Relaxed structures from a DFT study of Sb on Ga's site at the intrinsic stacking fault on (111) in GaAs (F-43m)

They can include metastable forms, forms that only their symmetry keeps from distorting, and reference structures, such as a clean host or a free molecule. Many lattices were held, and may come from another functional. Learned potentials proposed many of the starting structures, and made any amorphous part.

A periodic cell with the fault and a point defect at one site (96 As, 95 Ga and 1 Sb atoms), relaxed in r2SCAN:
192
Lattice="12.0318 -6.9465 0 0 13.8931 0 0 0 26.2312" pbc="T T T"
As 6.003 -3.466 2.413
As 10.029 -3.477 2.425
As 0.004 -0.002 2.432
As 4.014 0 2.425
As 8.025 -0.002 2.433
As 2.01 3.47 2.426
As 6.036 3.48 2.412
As 10.032 3.471 2.426
As 0.004 6.926 2.412
As 4.014 6.944 2.433
As 8.025 6.946 2.425
As 2.007 10.418 2.425
Ga 8.006 -4.622 3.216
Ga 2.01 -1.16 3.246
Ga 6.016 -1.157 3.246
Ga 10.03 -1.164 3.245
Ga 0.004 2.315 3.245
Ga 4.034 2.325 3.215
Ga 8.029 2.315 3.246
Ga 2.01 5.783 3.246
Ga 6.023 5.789 3.246
Ga 10.029 5.786 3.246
Ga 0.004 9.238 3.215
Ga 4.01 9.261 3.246
As 7.997 -4.617 5.662
As 2.012 -1.162 5.704
As 6.016 -1.156 5.703
As 10.029 -1.164 5.703
As 0.004 2.317 5.703
As 4.043 2.33 5.661
As 8.029 2.314 5.703
As 2.011 5.783 5.703
As 6.023 5.79 5.703
As 10.027 5.785 5.704
As 0.004 9.227 5.661
As 4.01 9.261 5.703
Ga 9.996 -5.77 6.46
Ga 4.017 -2.319 6.527
Ga 8.02 -2.315 6.52
Ga 2.044 1.176 6.458
Ga 6.024 1.159 6.521
Ga 10.031 1.151 6.52
Ga 0.004 4.633 6.527
Ga 4.019 4.631 6.52
Ga 8.022 4.627 6.527
Ga 2.009 8.098 6.52
Ga 6.016 8.105 6.52
Ga 0.004 11.534 6.458
As 9.809 -5.662 8.887
As 2.233 1.287 8.884
As 0.002 11.315 8.884
As 4.009 -2.314 8.985
As 7.996 -2.293 8.977
As 10.022 1.118 8.977
As 6.054 1.169 8.978
As 0.003 4.625 8.984
As 8.028 4.632 8.984
As 4.043 4.654 8.977
As 2.016 8.065 8.977
As 5.984 8.116 8.977
Ga 6.014 -3.471 9.811
Ga 9.995 -3.418 9.813
Sb 0.005 -0.003 9.82
Ga 4.08 0.002 9.812
Ga 8.023 -0.003 9.808
Ga 9.998 3.412 9.812
Ga 2.044 3.53 9.812
Ga 6.024 3.475 9.811
Ga 0.004 6.94 9.811
Ga 4.014 6.945 9.808
Ga 7.958 6.948 9.813
Ga 2.039 10.359 9.812
As 6.019 -3.474 12.28
As 10.027 -3.472 12.28
As 4.014 0 12.28
As 8.022 -0.001 12.277
As 2.009 3.474 12.28
As 6.017 3.472 12.28
As 10.028 3.471 12.28
As 0.002 6.947 12.28
As 4.012 6.946 12.277
As 8.021 6.946 12.28
As 2.007 10.417 12.279
As 0.001 0 12.586
Ga 4.014 -2.318 13.109
Ga 8.022 -2.313 13.108
Ga 6.02 1.156 13.108
Ga 10.025 1.155 13.108
Ga 0.002 4.632 13.11
Ga 4.013 4.634 13.108
Ga 8.021 4.629 13.11
Ga 2.009 8.101 13.108
Ga 6.014 8.102 13.108
Ga 9.988 -5.767 13.167
Ga 2.046 1.179 13.166
Ga 0.001 11.532 13.166
As 10.003 -5.775 15.62
As 4.008 -2.314 15.578
As 8.019 -2.313 15.575
As 2.03 1.171 15.619
As 6.021 1.159 15.575
As 10.027 1.153 15.575
As 0.001 4.627 15.578
As 4.015 4.633 15.575
As 8.026 4.633 15.578
As 2.007 8.1 15.575
As 6.013 8.106 15.575
As 0.001 11.549 15.619
Ga 6.015 -3.472 16.394
Ga 10.021 -3.459 16.416
Ga 0.001 0 16.377
Ga 4.028 -0.002 16.415
Ga 8.022 0 16.394
Ga 2.013 3.487 16.415
Ga 6.02 3.474 16.394
Ga 10.019 3.46 16.415
Ga 0.001 6.943 16.394
Ga 4.012 6.946 16.394
Ga 8.007 6.945 16.416
Ga 2.016 10.407 16.415
As 6.017 -3.475 18.849
As 0.001 -0.001 18.838
As 8.022 -0.001 18.848
As 6.016 3.472 18.849
As 0.001 6.946 18.849
As 4.012 6.945 18.848
As 10.027 -3.467 18.863
As 4.018 -0.005 18.863
As 2.007 3.48 18.863
As 10.021 3.468 18.863
As 8.016 6.942 18.863
As 2.013 10.415 18.863
Ga 8.021 -4.631 19.668
Ga 2.004 -1.157 19.664
Ga 6.024 -1.162 19.672
Ga 10.028 -1.152 19.672
Ga 0.001 2.311 19.664
Ga 4.013 2.315 19.668
Ga 8.017 2.311 19.672
Ga 2.007 5.795 19.672
Ga 6.011 5.784 19.672
Ga 10.031 5.79 19.663
Ga 0.002 9.26 19.668
Ga 4.018 9.257 19.672
As 8.022 -4.632 22.123
As 2.005 -1.158 22.117
As 6.021 -1.16 22.123
As 10.028 -1.156 22.124
As 0.002 2.312 22.116
As 4.012 2.314 22.123
As 8.02 2.312 22.123
As 2.008 5.791 22.123
As 6.014 5.786 22.124
As 10.03 5.789 22.116
As 0.002 9.261 22.123
As 4.015 9.258 22.123
Ga 10.029 -5.79 22.935
Ga 4.011 -2.316 22.928
Ga 8.025 -2.317 22.94
Ga 2.006 1.156 22.936
Ga 6.017 1.155 22.94
Ga 10.028 1.158 22.94
Ga 0.002 4.628 22.928
Ga 4.011 4.629 22.94
Ga 8.025 4.631 22.928
Ga 2.008 8.104 22.94
Ga 6.019 8.102 22.94
Ga 0.002 11.577 22.936
As 10.029 -5.791 25.389
As 4.009 -2.315 25.38
As 8.024 -2.317 25.392
As 2.007 1.155 25.39
As 6.019 1.156 25.392
As 10.029 1.156 25.392
As 0.003 4.623 25.379
As 4.013 4.629 25.392
As 8.029 4.632 25.379
As 2.008 8.102 25.393
As 6.018 8.102 25.393
As 0.003 11.576 25.39
Ga 6.011 -3.471 26.195
Ga 10.031 -3.475 26.204
Ga 0.003 -0.002 26.207
Ga 4.013 -0.003 26.204
Ga 8.024 -0.002 26.209
Ga 2.007 3.471 26.204
Ga 6.027 3.476 26.194
Ga 10.029 3.473 26.204
Ga 0.003 6.935 26.194
Ga 4.014 6.945 26.209
Ga 8.025 6.944 26.204
Ga 2.009 10.419 26.204

A periodic cell with the fault and a point defect at one site (96 As, 95 Ga and 1 Sb atoms), relaxed in r2SCAN:
192
Lattice="12.0318 -6.9465 0 0 13.8931 0 0 0 26.2312" pbc="T T T"
As 6.024 -3.477 2.444
As 10.03 -3.476 2.44
As 0.003 -0.001 2.437
As 4.013 -0.001 2.44
As 8.025 -0.002 2.433
As 2.009 3.471 2.44
As 6.015 3.469 2.444
As 10.031 3.473 2.44
As 4.015 6.945 2.433
As 8.026 6.946 2.44
As 0.004 6.951 2.444
As 2.008 10.419 2.44
Ga 8.028 -4.634 3.262
Ga 2.008 -1.158 3.256
Ga 6.02 -1.158 3.251
Ga 10.03 -1.158 3.251
Ga 0.004 2.313 3.256
Ga 4.011 2.313 3.262
Ga 8.025 2.313 3.251
Ga 2.01 5.788 3.251
Ga 6.019 5.788 3.251
Ga 10.031 5.789 3.257
Ga 0.004 9.265 3.262
Ga 4.014 9.26 3.251
As 8.027 -4.635 5.715
As 2.007 -1.159 5.711
As 6.02 -1.157 5.703
As 10.028 -1.16 5.704
As 0.003 2.313 5.711
As 4.01 2.312 5.716
As 8.025 2.312 5.703
As 2.01 5.787 5.703
As 6.018 5.789 5.703
As 10.03 5.788 5.712
As 0.003 9.265 5.716
As 4.012 9.259 5.703
Ga 10.033 -5.792 6.536
Ga 4.016 -2.318 6.516
Ga 8.022 -2.316 6.521
Ga 2.004 1.154 6.536
Ga 6.021 1.158 6.522
Ga 10.03 1.154 6.521
Ga 0.004 4.633 6.517
Ga 4.016 4.631 6.521
Ga 8.022 4.628 6.517
Ga 2.008 8.101 6.521
Ga 6.017 8.104 6.521
Ga 0.003 11.581 6.536
As 10.032 -5.792 8.991
As 4.017 -2.319 8.967
As 8.019 -2.314 8.973
As 2.003 1.154 8.991
As 6.022 1.158 8.973
As 10.027 1.151 8.973
As 0.002 4.634 8.967
As 4.016 4.632 8.973
As 8.019 4.627 8.967
As 2.008 8.098 8.973
As 6.013 8.105 8.972
As 0.002 11.58 8.991
Ga 6.019 -3.475 9.801
Ga 10.028 -3.465 9.785
Ga 0.002 -0.002 9.843
Ga 4.02 -0.005 9.787
Ga 8.023 -0.001 9.801
Ga 2.008 3.48 9.787
Ga 6.017 3.472 9.801
Ga 10.021 3.466 9.786
Ga 0.002 6.946 9.801
Ga 4.013 6.945 9.801
Ga 8.015 6.941 9.785
Ga 2.016 10.413 9.785
As 10.027 -3.45 12.247
As 4.031 -0.012 12.249
As 2.006 3.494 12.249
As 10.007 3.459 12.247
As 8.001 6.933 12.247
As 2.028 10.405 12.247
As 8.022 -0.002 12.267
As 6.012 3.469 12.27
As 4.011 6.944 12.267
As 0.001 6.951 12.27
As 6.022 10.415 12.27
As 0 13.891 12.325
Ga 9.978 -5.761 13.04
Ga 2.051 1.182 13.044
Ga 0.001 11.519 13.04
Ga 4.016 -2.32 13.092
Ga 8.02 -2.313 13.097
Ga 6.02 1.154 13.096
Ga 10.023 1.153 13.097
Ga 0 4.635 13.091
Ga 4.012 4.633 13.097
Ga 8.017 4.627 13.092
Ga 2.009 8.099 13.097
Ga 6.012 8.101 13.097
As 9.763 -5.632 15.463
As 2.254 1.3 15.471
As 0.005 11.265 15.461
As 4.012 -2.317 15.562
As 7.994 -2.287 15.564
As 10.014 1.118 15.565
As 6.051 1.166 15.563
As 0.002 4.63 15.562
As 8.025 4.631 15.562
As 4.038 4.654 15.564
As 2.019 8.064 15.564
As 5.978 8.11 15.564
Sb 12.023 6.938 16.321
Ga 9.997 -3.403 16.396
Ga 4.082 -0.008 16.396
Ga 8.019 -0.001 16.395
Ga 9.988 3.41 16.394
Ga 2.037 3.537 16.396
Ga 6.019 3.472 16.386
Ga 0.001 6.946 16.386
Ga 4.01 6.942 16.395
Ga 7.95 6.941 16.394
Ga 2.052 10.355 16.395
Ga 6.018 10.417 16.386
As 6.016 -3.473 18.844
As 10.026 -3.47 18.85
As 6.022 3.474 18.844
As 10.028 3.467 18.849
As 0.003 6.942 18.844
As 8.02 6.946 18.849
As 2.01 10.413 18.849
As 4.02 -0.001 18.85
As 8.024 -0.001 18.853
As 2.012 3.477 18.85
As 4.014 6.945 18.853
As 0.006 0 19.055
Ga 8.019 -4.63 19.666
Ga 2.044 -1.179 19.708
Ga 6.024 -1.161 19.674
Ga 10.029 -1.154 19.673
Ga 4.019 2.317 19.666
Ga 8.021 2.313 19.673
Ga 0.004 2.355 19.709
Ga 2.009 5.793 19.673
Ga 6.016 5.786 19.673
Ga 9.998 5.769 19.707
Ga 0.003 9.255 19.666
Ga 4.017 9.258 19.673
As 8.024 -4.632 22.122
As 6.021 -1.162 22.129
As 10.031 -1.156 22.128
As 4.015 2.315 22.122
As 8.022 2.315 22.128
As 2.007 5.79 22.129
As 6.018 5.785 22.128
As 0.004 9.26 22.122
As 4.017 9.261 22.128
As 2.026 -1.169 22.154
As 0.004 2.334 22.154
As 10.014 5.778 22.153
Ga 10.028 -5.788 22.944
Ga 8.027 -2.317 22.943
Ga 2.012 1.158 22.944
Ga 6.019 1.155 22.943
Ga 10.03 1.159 22.943
Ga 4.012 4.63 22.942
Ga 2.01 8.105 22.943
Ga 6.021 8.102 22.943
Ga 0.004 11.574 22.944
Ga 4.028 -2.325 22.966
Ga 0.003 4.646 22.966
Ga 8.012 4.622 22.965
As 10.029 -5.789 25.398
As 4.021 -2.321 25.415
As 8.026 -2.318 25.398
As 2.01 1.157 25.399
As 6.018 1.156 25.397
As 10.031 1.159 25.397
As 0.004 4.638 25.415
As 4.013 4.629 25.397
As 8.018 4.626 25.415
As 2.009 8.105 25.398
As 6.021 8.103 25.398
As 0.004 11.576 25.399
Ga 6.026 -3.478 26.224
Ga 10.03 -3.474 26.218
Ga 0.004 -0.001 26.213
Ga 4.015 0 26.218
Ga 8.025 -0.001 26.211
Ga 2.01 3.473 26.218
Ga 6.013 3.469 26.223
Ga 10.03 3.472 26.218
Ga 4.015 6.945 26.211
Ga 8.025 6.946 26.218
Ga 0.004 6.953 26.224
Ga 2.009 10.419 26.218

A periodic cell with the fault and a point defect at one site (96 As, 95 Ga and 1 Sb atoms), relaxed in r2SCAN:
192
Lattice="12.0318 -6.9465 0 0 13.8931 0 0 0 26.2312" pbc="T T T"
Ga 6.016 -3.472 0.006
Ga 8.022 0.002 0.007
Ga 10.028 3.474 0.007
Ga 0 6.947 0.006
Ga 4.012 6.948 0.007
Ga 8.022 6.949 0.007
As 10.031 -3.475 2.447
As 0.007 0.004 2.424
As 4.004 0.005 2.424
As 2.006 3.466 2.424
As 6.013 3.472 2.447
As 2.005 10.425 2.447
As 6.019 -3.474 2.457
As 8.024 -0.001 2.457
As 10.024 3.473 2.457
As 0 6.95 2.456
As 8.019 6.946 2.457
As 4.011 6.95 2.457
Ga 8.026 -4.629 3.268
Ga 6.005 -1.151 3.254
Ga 10.029 -1.162 3.268
Ga 2.006 -1.146 3.258
Ga 0.01 2.311 3.258
Ga 4.002 2.311 3.258
Ga 8.017 2.317 3.268
Ga 2.006 5.777 3.254
Ga 6.015 5.785 3.268
Ga 10.038 5.796 3.254
Ga 0.004 9.266 3.268
Ga 4.008 9.267 3.268
As 8.023 -4.631 5.722
As 2.005 -1.157 5.715
As 6.013 -1.156 5.713
As 10.028 -1.16 5.722
As 0.001 2.315 5.715
As 4.01 2.315 5.715
As 8.02 2.315 5.722
As 2.005 5.785 5.713
As 6.015 5.787 5.722
As 10.03 5.79 5.713
As 0.001 9.263 5.722
As 4.009 9.264 5.722
Ga 10.03 -5.789 6.534
Ga 4.009 -2.312 6.534
Ga 8.018 -2.314 6.533
Ga 2.006 1.158 6.533
Ga 6.013 1.158 6.534
Ga 10.027 1.157 6.532
Ga 0.002 4.628 6.534
Ga 4.009 4.628 6.534
Ga 8.025 4.633 6.533
Ga 2.006 8.1 6.533
Ga 6.016 8.105 6.532
Ga 0.002 11.581 6.534
As 10.028 -5.789 8.989
As 4.009 -2.315 8.989
As 8.02 -2.316 8.988
As 2.005 1.157 8.988
As 6.014 1.157 8.989
As 10.026 1.157 8.986
As 0.001 4.628 8.989
As 4.01 4.628 8.989
As 8.022 4.631 8.988
As 2.005 8.102 8.988
As 6.016 8.103 8.986
As 0.001 11.578 8.989
Ga 10.026 -3.474 9.811
Ga 0.002 0 9.813
Ga 4.009 0 9.812
Ga 8.021 0.001 9.808
Ga 2.006 3.471 9.812
Ga 6.017 3.473 9.811
Ga 10.029 3.472 9.808
Ga -0.001 6.944 9.806
Ga 4.012 6.944 9.808
Ga 8.022 6.948 9.808
Ga 2.005 10.418 9.811
Ga 6.014 10.419 9.806
As 10.025 -3.474 12.279
As 0.002 0 12.281
As 4.009 0 12.281
As 8.021 0.003 12.274
As 12.029 -0.004 12.273
As 2.005 3.47 12.28
As 6.017 3.473 12.279
As 10.03 3.47 12.274
As 4.014 6.943 12.274
As 8.022 6.949 12.274
As 2.005 10.417 12.279
As 6.012 10.417 12.273
Ga 4.011 -2.316 13.103
Ga 8.014 -2.313 13.091
Ga 2.005 1.156 13.113
Ga 6.015 1.156 13.102
Ga 10.026 1.156 13.103
Ga 0.001 4.63 13.102
Ga 4.01 4.629 13.102
Ga 8.027 4.633 13.091
Ga 2.004 8.095 13.091
Ga 6.015 8.103 13.103
Ga 10.027 8.102 13.103
Ga 0 11.577 13.102
As 10.029 -5.787 15.57
As 4.009 -2.316 15.571
As 8.005 -2.306 15.554
As 2.006 1.158 15.584
As 6.015 1.159 15.57
As 10.027 1.157 15.572
As 0 4.628 15.57
As 4.012 4.628 15.57
As 8.039 4.64 15.554
As 2.006 8.084 15.554
As 6.017 8.104 15.572
As 0.003 11.578 15.57
Ga 10.008 -3.462 16.357
Ga 4.014 -0.001 16.403
Ga 8.02 0.004 16.39
Ga 2.006 3.475 16.403
Ga 6.037 3.485 16.357
Ga 10.032 3.473 16.39
Ga -0.001 6.942 16.391
Ga 4.014 6.942 16.39
Ga 8.025 6.95 16.39
Ga 2.007 10.396 16.357
Ga 6.012 10.42 16.391
Ga 0 13.892 16.402
As 9.975 -3.443 18.801
As 8.017 0.008 18.848
As 12.028 -0.008 18.848
As 6.068 3.503 18.801
As 10.036 3.474 18.848
As 4.016 6.938 18.848
As 8.027 6.954 18.848
As 2.006 10.359 18.801
As 6.008 10.421 18.848
As 0.003 0.001 18.864
As 4.01 0.001 18.864
As 2.006 3.472 18.864
Ga 11.961 -4.589 19.629
Ga 4.082 2.356 19.631
Ga 2.006 12.653 19.629
Ga 6.016 -1.157 19.665
Ga 10.018 -1.148 19.666
Ga 8.034 2.32 19.665
Ga 12.03 2.303 19.665
Ga 2.006 5.789 19.665
Ga 6.026 5.797 19.665
Ga 10.028 5.79 19.664
Ga 4.015 9.249 19.666
Ga 8.01 9.266 19.665
Sb 2.006 1.158 21.783
As 11.791 -4.491 22.113
As 6.022 -1.16 22.128
As 10.007 -1.14 22.125
As 8.047 2.326 22.125
As 12.027 2.289 22.125
As 4.252 2.455 22.115
As 2.006 5.795 22.127
As 6.037 5.807 22.125
As 10.023 5.787 22.127
As 4.016 9.236 22.125
As 7.996 9.272 22.125
As 2.006 12.457 22.113
Ga 8.022 -2.315 22.962
Ga 12.014 -2.224 23.009
Ga 6.105 1.129 23.01
Ga 10.026 1.158 22.956
Ga 8.023 4.632 22.962
Ga 11.962 4.57 23.009
Ga 4.03 4.723 23.01
Ga 2.006 8.105 22.962
Ga 6.016 8.105 22.956
Ga 9.938 8.075 23.009
Ga 4.081 11.517 23.009
As 2.006 1.159 25.135
As 4.016 -2.3 25.442
As 8.018 -2.313 25.413
As 6.007 1.147 25.443
As 10.027 1.159 25.41
As 0.015 4.629 25.442
As 3.996 4.629 25.443
As 8.025 4.634 25.413
As 12.027 4.646 25.442
As 2.006 8.101 25.413
As 6.016 8.105 25.411
As 10.037 8.094 25.442
Ga 10.025 -3.471 26.221
Ga 0.101 0.059 26.189
Ga 3.911 0.059 26.189
Ga 2.006 3.359 26.189
Ga 6.019 3.476 26.221
Ga 2.006 10.418 26.221

A periodic cell with the fault and a point defect at one site (96 As, 95 Ga and 1 Sb atoms), relaxed in r2SCAN:
192
Lattice="12.0318 -6.9465 0 0 13.8931 0 0 0 26.2312" pbc="T T T"
Ga 4.055 -0.023 0.056
Ga 2.008 3.523 0.056
Ga 11.995 6.924 0.055
As 6.023 -3.473 2.444
As 10.03 -3.474 2.44
As 8.026 -0.004 2.444
As 6.019 3.473 2.441
As 10.026 3.473 2.444
As 0.005 6.95 2.445
As 4.012 6.95 2.444
As 8.023 6.943 2.444
As 2.008 10.42 2.44
As 4.042 -0.017 2.494
As 2.008 3.507 2.495
As 12.007 6.93 2.493
Ga 8.026 -4.634 3.258
Ga 2.009 -1.161 3.266
Ga 6.041 -1.17 3.297
Ga 10.033 -1.157 3.258
Ga 0.002 2.317 3.266
Ga 4.016 2.317 3.266
Ga 8.024 2.312 3.258
Ga 2.009 5.814 3.298
Ga 6.016 5.789 3.258
Ga 10.009 5.776 3.296
Ga 0.001 9.264 3.258
Ga 4.017 9.265 3.258
As 8.026 -4.634 5.713
As 6.032 -1.166 5.742
As 10.031 -1.16 5.713
As 0.001 2.315 5.719
As 4.016 2.315 5.719
As 8.023 2.313 5.713
As 2.008 5.802 5.743
As 6.018 5.786 5.713
As 10.018 5.78 5.742
As 0.003 9.262 5.714
As 4.014 9.263 5.713
As 2.009 12.731 5.719
Ga 10.029 -5.791 6.535
Ga 4.015 -2.318 6.535
Ga 8.035 -2.323 6.545
Ga 2.009 1.156 6.53
Ga 6.021 1.156 6.536
Ga 10.03 1.156 6.527
Ga 0.003 4.631 6.536
Ga 4.015 4.631 6.535
Ga 8.014 4.624 6.544
Ga 2.009 8.115 6.545
Ga 6.02 8.103 6.526
Ga 0.003 11.575 6.536
As 10.029 -5.79 8.986
As 8.029 -2.321 8.993
As 2.008 1.156 8.983
As 6.019 1.157 8.987
As 10.029 1.155 8.979
As 0.001 4.628 8.987
As 4.015 4.628 8.987
As 8.019 4.626 8.993
As 2.008 8.108 8.994
As 6.019 8.102 8.978
As 0.004 11.574 8.987
As 4.012 11.575 8.987
Ga 10.032 -3.477 9.815
Ga 0.003 -0.002 9.804
Ga 4.014 -0.002 9.805
Ga 8.025 -0.001 9.803
Ga 2.009 3.471 9.805
Ga 6.016 3.47 9.815
Ga 10.031 3.469 9.802
Ga 0.001 6.945 9.803
Ga 4.016 6.944 9.802
Ga 8.023 6.946 9.802
Ga 2.009 10.421 9.815
Ga 6.018 10.416 9.802
As 10.027 -3.476 12.278
As 0.002 -0.002 12.27
As 4.012 -0.002 12.27
As 8.024 0.001 12.266
As 12.03 -0.004 12.267
As 2.007 3.47 12.27
As 6.019 3.471 12.277
As 10.031 3.468 12.266
As 4.016 6.943 12.266
As 8.022 6.948 12.266
As 2.007 10.417 12.278
As 6.015 10.414 12.266
Ga 4.014 -2.318 13.093
Ga 8.015 -2.314 13.085
Ga 2.007 1.155 13.096
Ga 6.018 1.153 13.094
Ga 10.028 1.155 13.096
Ga 0.003 4.63 13.094
Ga 4.011 4.629 13.093
Ga 8.03 4.632 13.084
Ga 2.007 8.093 13.084
Ga 6.017 8.102 13.096
Ga 10.028 8.1 13.094
Ga 0 11.576 13.094
As 8.007 -2.308 15.545
As 8.039 4.639 15.545
As 2.007 8.083 15.544
As 10.027 -5.789 15.557
As 2.007 1.156 15.563
As 6.019 1.158 15.557
As 10.028 1.156 15.563
As 0 4.629 15.558
As 4.015 4.629 15.557
As 6.018 8.103 15.563
As 0.003 11.574 15.558
As 4.011 11.574 15.557
Ga 2.007 10.395 16.35
Ga 6.015 -3.474 16.38
Ga 10.009 -3.464 16.351
Ga 4.015 -0.003 16.375
Ga 8.021 0.001 16.38
Ga 2.008 3.475 16.376
Ga 6.037 3.483 16.351
Ga 10.032 3.473 16.38
Ga 0.001 6.942 16.38
Ga 4.014 6.941 16.379
Ga 8.026 6.948 16.38
Ga 0 13.89 16.376
As 10.001 -3.459 18.796
As 4.017 -0.004 18.831
As 8.022 0.002 18.836
As 2.007 3.477 18.831
As 6.044 3.487 18.796
As 10.031 3.472 18.836
As 0 6.942 18.836
As 4.014 6.942 18.835
As 8.024 6.948 18.836
As 12.029 6.942 18.831
As 2.007 10.386 18.794
As 6.015 10.418 18.836
Ga 12.002 -4.613 19.585
Ga 4.043 2.332 19.586
Ga 2.008 12.696 19.583
Ga 8.02 -4.63 19.655
Ga 6.022 -1.161 19.655
Ga 10.025 -1.158 19.654
Ga 8.025 2.316 19.655
Ga 2.007 5.792 19.655
Ga 6.021 5.789 19.654
Ga 10.025 5.786 19.655
Ga 0.002 9.257 19.654
Ga 4.012 9.257 19.654
As 11.822 -4.507 22.009
As 4.221 2.436 22.011
As 2.009 12.483 22.006
As 6.016 -1.157 22.114
As 10.003 -1.137 22.113
As 8.053 2.325 22.113
As 12.026 2.282 22.113
As 2.007 5.787 22.114
As 6.041 5.809 22.113
As 10.03 5.789 22.114
As 4.02 9.228 22.112
As 7.993 9.272 22.113
Ga 8.021 -2.314 22.939
Ga 12.006 -2.262 22.938
Ga 6.076 1.155 22.938
Ga 10.027 1.157 22.941
Ga 8.025 4.632 22.939
Ga 12.002 4.58 22.937
Ga 4.039 4.683 22.939
Ga 2.008 8.102 22.939
Ga 6.018 8.103 22.941
Ga 9.97 8.102 22.938
Ga 4.045 11.525 22.938
Sb 2.007 1.153 22.971
As 10.03 -5.787 25.396
As 4.012 -2.315 25.397
As 8.022 -2.314 25.396
As 6.018 1.159 25.397
As 10.029 1.159 25.4
As 0.002 4.631 25.397
As 4.014 4.631 25.397
As 8.026 4.632 25.395
As 2.008 8.102 25.395
As 6.019 8.105 25.4
As 0.005 11.579 25.396
As 2.009 1.161 25.735
Ga 6.019 -3.473 26.219
Ga 10.026 -3.471 26.217
Ga 8.025 0.001 26.219
Ga 6.022 3.476 26.218
Ga 10.03 3.474 26.219
Ga 0.002 6.948 26.22
Ga 4.015 6.948 26.219
Ga 8.024 6.947 26.219
Ga 2.008 10.417 26.217
